Relaxed point defects in Na2CdCl4 (Pbam)

Each is one defect in a periodic cell, named by the atoms that it adds and removes. Nearby atoms may have rearranged, and its site needn't be the most stable one. Unless it was free, the lattice is the bulk crystal's, which may come from another functional.

S in place of one Cl atom (Cd8Cl31Na16S, charge +1), relaxed in r2SCAN+rVV10:
56
Lattice="-6.9593 0 7.7976 -6.9593 0 -7.7976 0 -11.8594 0" pbc="T T T"
Na -6.378 -7.558 -6.334
Cl -8.669 -6.36 -5.796
Na -7.644 -3.713 -5.83
S -5.867 -10.79 -5.434
Cl -7.273 -9.472 -4.649
Cl -4.285 -8.249 -3.879
Cd -10.458 -5.9 -3.871
Cl -5.996 -2.699 -3.861
Cl -9.555 -3.47 -3.811
Cd -7.086 -0.489 -3.787
Na -2.944 -9.763 -2.033
Cl -8.636 -6.56 -2.029
Cl -8.826 -0.409 -1.968
Cl -5.35 -11.396 -1.933
Na -9.925 -9.744 -1.859
Na -6.24 -8.015 -1.943
Cl -12.146 -5.425 -1.9
Cl -5.156 -5.401 -1.905
Na -7.522 -3.963 -1.912
Na -4.094 -2.158 -1.867
Na -11.099 -2.115 -1.899
Cl -1.794 -0.505 -1.873
Cl -0.996 -9.297 -0.154
Cl -7.825 -9.4 -0.087
Cl -9.482 -3.506 -0.055
Cl -11.3 -8.359 -0.009
Cl -4.351 -8.367 -0.023
Cd -10.317 -5.947 -0.038
Cd -3.428 -5.937 0.014
Cl -2.609 -3.467 0.042
Cl -6.157 -2.424 0.024
Cd -0.117 -11.703 0.106
Cd -7.052 -0.003 0.07
Cl -13.014 -2.229 0.179
Na -2.966 -9.846 1.783
Na -6.266 -8.164 1.937
Cl -8.641 -6.49 1.933
Cl -12.028 -5.265 1.906
Cl -5.339 -11.33 1.992
Na -9.719 -9.424 1.959
Cl -5.195 -5.431 1.981
Na -7.522 -3.846 1.988
Na -10.972 -2.514 1.96
Na -4.174 -2.224 1.988
Cl -1.934 -0.564 2.031
Cl -8.942 -0.392 1.956
Cl -7.814 -9.394 3.891
Cl -4.149 -8.437 3.856
Cd -10.325 -5.889 3.948
Cd -7.076 -0.012 3.94
Cl -9.468 -3.476 3.956
Cl -6.11 -2.405 3.955
Na -6.264 -8.17 5.74
Cl -5.318 -11.275 5.926
Cl -8.593 -6.378 5.896
Na -7.537 -3.709 5.95

S in place of one Cl atom (Cd8Cl31Na16S, charge +3), loosely relaxed in r2SCAN+rVV10:
56
Lattice="-6.9593 0 7.7976 -6.9593 0 -7.7976 0 -11.8594 0" pbc="T T T"
Na -6.733 -6.752 -7.406
Cl -8.733 -6.412 -5.773
Cl -8.551 -0.491 -5.774
Na -7.651 -3.713 -5.747
S -6.006 -9.033 -5.597
Cl -4.472 -8.527 -4.164
Cl -7.55 -9.368 -4.12
Cl -5.995 -2.503 -3.905
Cd -10.498 -5.933 -3.828
Cl -9.583 -3.515 -3.798
Cd -7.124 -0.293 -3.656
Cl -5.315 -11.301 -2.061
Cl -5.164 -5.517 -2.01
Na -7.513 -3.947 -1.956
Cl -1.896 -0.482 -1.988
Na -2.828 -9.738 -1.887
Cl -8.746 -6.604 -1.917
Cl -1.754 -6.632 -1.888
Na -11.055 -2.172 -1.894
Na -4.081 -2.208 -1.912
Cl -8.876 -0.415 -1.852
Na -9.87 -9.709 -1.791
Na -6.337 -7.999 -1.82
Cl -12.242 -5.637 -1.765
Cd -0.176 -0.164 -0.156
Cl -7.754 -9.436 -0.044
Cl -4.303 -8.428 -0.02
Cl -9.444 -3.529 -0.025
Cl -2.559 -3.517 0.009
Cl -6.081 -2.447 -0.044
Cd -10.302 -5.922 0.069
Cd -3.512 -5.938 0.065
Cl -12.986 -2.404 0.104
Cd -6.952 -0.042 0.05
Cl -0.738 -9.461 0.172
Cl -11.338 -8.468 0.206
Na -2.928 -9.792 1.901
Na -9.531 -9.68 1.898
Cl -8.836 -0.5 1.924
Cl -5.21 -11.393 1.972
Na -6.243 -8.182 1.995
Cl -5.257 -5.485 2.011
Cl -12.059 -5.301 1.986
Na -7.496 -3.796 1.963
Na -10.962 -2.499 1.958
Na -4.139 -2.264 1.973
Cl -8.728 -6.604 2.052
Cd -7.02 -0.092 3.845
Cl -7.851 -9.486 3.931
Cl -4.168 -8.473 3.91
Cd -10.325 -5.809 3.944
Cl -9.421 -3.449 3.964
Cl -6.065 -2.456 3.973
Na -6.151 -8.53 5.704
Cl -5.329 -11.295 5.913
Na -7.505 -3.821 5.883

S in place of one Cl atom (Cd8Cl31Na16S, atomic moments summing to 0.6 μB), relaxed in r2SCAN+rVV10:
56
Lattice="-6.9593 0 7.7976 -6.9593 0 -7.7976 0 -11.8594 0" pbc="T T T"
S -5.222 -11.244 -5.849
Na -6.408 -7.914 -5.842
Cl -8.697 -6.355 -5.846
Na -7.633 -3.663 -5.844
Cd -6.919 -11.792 -3.934
Cl -7.856 -9.357 -3.918
Cl -4.382 -8.362 -3.922
Cd -3.464 -5.944 -3.879
Cl -9.585 -3.47 -3.879
Cl -6.054 -2.41 -3.912
Na -9.831 -9.694 -1.96
Cl -8.7 -6.458 -1.959
Cl -5.237 -5.422 -1.963
Na -7.563 -3.759 -1.978
Cl -8.67 -0.503 -1.995
Cl -5.212 -11.314 -1.899
Na -2.87 -9.705 -1.936
Na -6.339 -8.111 -1.946
Cl -1.74 -6.454 -1.934
Na -11.048 -2.097 -1.947
Na -4.09 -2.098 -1.949
Cl -1.713 -0.507 -1.894
Cd -13.874 -11.803 0.04
Cl -7.847 -9.422 -0.009
Cl -0.894 -9.363 0.025
Cl -11.349 -8.366 0.031
Cl -4.355 -8.354 0.009
Cd -10.423 -5.945 -0.013
Cd -3.498 -5.908 -0.001
Cl -9.521 -3.505 -0.033
Cl -2.63 -3.467 -0.013
Cl -13.015 -2.422 0.017
Cl -6.09 -2.427 -0.002
Cd -7 -0.008 0
Cl -5.278 -11.315 1.947
Cl -8.771 -0.532 1.948
Na -2.882 -9.73 1.954
Na -9.767 -9.639 1.955
Na -6.333 -8.112 1.951
Cl -8.7 -6.466 1.955
Cl -5.24 -5.414 1.955
Cl -12.144 -5.335 1.954
Na -7.554 -3.786 1.951
Na -11.052 -2.489 1.951
Na -4.109 -2.112 1.954
Cl -1.8 -0.515 1.951
Cl -7.846 -9.416 3.916
Cl -4.36 -8.35 3.897
Cd -3.494 -5.91 3.908
Cl -9.523 -3.51 3.936
Cl -6.087 -2.438 3.904
Cd -6.997 -0.011 3.904
Cl -5.207 -11.319 5.811
Na -6.346 -8.091 5.851
Cl -5.237 -5.416 5.866
Na -7.567 -3.757 5.88

S in place of one Cl atom (Cd8Cl31Na16S, charge +2, atomic moments summing to 0.7 μB), loosely relaxed in r2SCAN+rVV10:
56
Lattice="-6.9593 0 7.7976 -6.9593 0 -7.7976 0 -11.8594 0" pbc="T T T"
Na -6.38 -7.613 -6.247
Cl -8.661 -6.306 -5.875
Na -7.584 -3.723 -5.869
Cl -8.604 -0.476 -5.77
S -6.318 -10.225 -4.949
Cl -7.777 -9.126 -4.119
Cl -4.395 -8.379 -3.932
Cl -9.515 -3.445 -3.863
Cl -5.951 -2.622 -3.924
Cd -7.036 -0.47 -3.558
Cl -1.9 -0.485 -2.085
Na -2.828 -9.632 -2.014
Cl -8.661 -6.554 -2.031
Cl -5.146 -5.41 -1.98
Cl -12.154 -5.465 -1.945
Na -7.532 -3.963 -1.946
Na -11.093 -2.184 -1.939
Na -4.089 -2.238 -1.899
Cl -8.865 -0.424 -1.888
Cl -5.254 -11.428 -1.835
Na -9.918 -9.742 -1.829
Na -6.251 -7.936 -1.815
Cd -0.25 -0.043 -0.202
Cl -7.75 -9.415 -0.086
Cd -10.359 -5.969 -0.055
Cl -9.486 -3.55 -0.07
Cl -0.898 -9.427 -0.029
Cl -11.307 -8.404 0.035
Cl -4.305 -8.348 -0.022
Cd -3.423 -5.896 -0.026
Cl -2.549 -3.439 -0.013
Cl -6.16 -2.471 -0.013
Cl -12.98 -2.257 0.12
Cd -7.019 -0.036 0.102
Na -3.007 -9.863 1.771
Na -9.566 -9.357 1.917
Na -6.233 -8.099 1.945
Cl -8.681 -6.545 1.933
Cl -5.186 -5.407 1.933
Cl -12.049 -5.292 1.916
Na -10.915 -2.475 1.933
Cl -8.914 -0.377 1.933
Cl -5.226 -11.431 1.974
Na -7.532 -3.863 1.962
Na -4.173 -2.293 1.964
Cd -7.024 -0.036 3.85
Cl -7.742 -9.408 3.877
Cl -4.148 -8.416 3.851
Cd -10.355 -5.907 3.888
Cd -3.479 -5.876 3.878
Cl -9.449 -3.52 3.933
Cl -6.115 -2.44 3.94
Na -6.238 -8.186 5.761
Cl -8.677 -6.527 5.823
Cl -5.326 -11.294 5.874
Na -7.509 -3.856 5.88
